Relaxed point defects in HgBe2Te3 (I-4m2)

Each is one defect in a periodic cell, named by the atoms that it adds and removes. Nearby atoms may have rearranged, and its site needn't be the most stable one. Unless it was free, the lattice is the bulk crystal's, which may come from another functional.

One interstitial H atom (Be18HHg9Te27, charge +1), relaxed in HSE06:
55
Lattice="12.4272 0 0 0 12.4272 0 6.2136 6.2136 9.1288" pbc="T T T"
Hg 4.343 0.175 0.048
Hg 8.424 0.172 0.046
Hg 4.316 8.469 0.021
Hg 8.448 8.465 0.029
Hg 4.368 4.322 0.06
Hg 8.444 4.316 0.055
H 12.358 3.559 1.582
Te 4.051 2.159 1.923
Te 8.181 2.158 1.927
Te 4.047 6.311 1.907
Te 8.174 6.305 1.909
Te 12.326 6.313 1.888
Te 4.055 10.443 1.908
Te 8.184 10.445 1.913
Te 12.336 10.5 1.901
Te 12.321 1.956 2.059
Be 10.233 6.144 3.204
Be 14.416 6.148 3.205
Be 6.107 6.162 3.228
Be 6.115 10.313 3.227
Be 10.251 10.314 3.21
Be 14.419 10.314 3.214
Be 6.112 14.451 3.241
Be 10.182 14.435 3.306
Be 14.475 14.426 3.301
Te 6.165 4.101 4.595
Te 10.311 4.098 4.599
Te 14.455 4.097 4.596
Te 6.162 8.241 4.581
Te 10.331 8.235 4.558
Te 14.447 8.237 4.566
Te 6.169 12.381 4.597
Te 10.312 12.373 4.604
Te 14.466 12.367 4.615
Be 4.096 8.186 5.929
Be 8.229 8.174 5.91
Be 12.382 8.185 5.95
Be 8.243 12.327 5.937
Be 4.099 12.342 5.958
Be 12.382 12.326 5.977
Be 4.1 16.475 5.959
Be 8.227 16.477 5.954
Be 12.38 16.47 5.966
Te 8.42 6.133 7.243
Te 8.466 10.244 7.205
Te 16.604 10.27 7.25
Te 12.508 6.121 7.266
Te 16.605 6.134 7.262
Te 12.525 10.248 7.275
Te 8.38 14.4 7.256
Te 12.512 14.401 7.272
Te 16.648 14.411 7.274
Hg 6.411 11.022 8.762
Hg 6.372 6.336 9.01
Hg 6.387 14.759 9.116

One interstitial H atom (Be18HHg9Te27, atomic moments summing to 0.6 μB), relaxed in HSE06:
55
Lattice="12.4272 0 0 0 12.4272 0 6.2136 6.2136 9.1288" pbc="T T T"
Hg 4.32 0.187 0.045
Hg 8.446 0.183 0.042
Hg 4.334 4.342 0.025
Hg 8.523 4.339 0.013
Hg 0.176 8.474 0.025
Hg 4.304 8.467 0.024
Hg 8.463 8.461 0.027
H 12.261 3.308 1.079
Te 4.04 2.179 1.918
Te 8.194 2.181 1.913
Te 4.043 6.311 1.914
Te 8.199 6.304 1.909
Te 8.188 10.449 1.906
Te 12.326 10.449 1.91
Te 4.038 10.451 1.908
Te 12.349 6.355 1.955
Te 12.33 1.849 2.169
Be 6.118 6.177 3.215
Be 10.27 6.174 3.219
Be 14.401 6.177 3.231
Be 6.112 10.326 3.214
Be 10.255 10.311 3.223
Be 14.396 10.309 3.224
Be 6.115 14.474 3.22
Be 10.186 14.431 3.313
Be 14.461 14.437 3.309
Te 6.171 4.121 4.595
Te 10.312 4.108 4.604
Te 14.461 4.114 4.613
Te 10.314 8.243 4.585
Te 14.453 8.247 4.593
Te 6.171 8.257 4.575
Te 6.167 12.406 4.574
Te 10.29 12.373 4.621
Te 14.463 12.371 4.616
Be 4.092 8.208 5.932
Be 8.236 8.211 5.931
Be 4.093 12.352 5.939
Be 8.229 12.353 5.94
Be 8.234 4.071 5.964
Be 12.376 8.191 5.961
Be 12.375 12.325 5.976
Be 4.101 16.49 5.971
Be 12.378 16.472 5.973
Te 8.461 10.298 7.182
Te 16.645 10.298 7.189
Te 12.51 6.123 7.282
Te 8.384 6.157 7.261
Te 16.638 6.153 7.271
Te 12.536 10.253 7.282
Te 8.366 14.427 7.264
Te 12.511 14.401 7.281
Te 16.659 14.417 7.271
Hg 6.419 10.788 8.923
Hg 6.372 6.368 9.104

One interstitial H atom (Be18HHg9Te27, charge -1), loosely relaxed in HSE06:
55
Lattice="12.4272 0 0 0 12.4272 0 6.2136 6.2136 9.1288" pbc="T T T"
Hg 4.378 8.48 0.041
Hg 0.205 8.628 0
Hg 0.237 4.224 0.155
Te 3.976 2.117 1.813
Te 8.055 2.187 1.775
Te 4.101 6.297 1.877
Te 8.246 6.319 1.863
Te 12.385 6.38 1.855
Te 4.076 10.493 1.871
Te 8.241 10.481 1.89
Te 12.368 10.571 1.888
Te 12.218 2.15 2.004
Be 6.018 14.42 3.091
Be 6.172 6.158 3.176
Be 10.325 6.237 3.165
Be 14.434 6.206 3.186
Be 6.142 10.317 3.183
Be 10.315 10.322 3.203
Be 14.423 10.332 3.187
Be 14.359 14.478 3.158
Be 9.501 14.518 3.711
Te 6.16 4.046 4.471
Te 14.499 4.121 4.531
Te 6.216 8.238 4.541
Te 10.444 4.208 4.551
Te 10.354 8.267 4.576
Te 14.505 8.272 4.555
Te 6.189 12.383 4.554
Te 10.277 12.356 4.638
Te 14.469 12.413 4.569
H 8.347 14.544 4.553
Be 8.326 15.698 5.397
Be 4.126 4.085 5.903
Be 12.468 4.092 5.94
Be 8.283 8.125 5.949
Be 4.136 8.194 5.925
Be 12.437 8.202 5.922
Be 4.123 12.335 5.925
Be 12.39 12.366 5.935
Be 8.226 12.21 6.018
Te 8.38 5.981 7.1
Te 16.794 6.137 7.222
Te 12.532 10.295 7.234
Te 16.728 10.273 7.242
Te 12.551 14.442 7.245
Te 16.709 14.438 7.215
Te 12.602 6.152 7.253
Te 8.352 10.168 7.295
Te 8.42 14.249 7.333
Hg 10.443 6.424 8.956
Hg 14.843 6.399 9.099
Hg 6.742 6.729 9.11
Hg 10.527 10.505 9.121
Hg 14.715 10.576 9.07
Hg 14.739 14.724 9.117
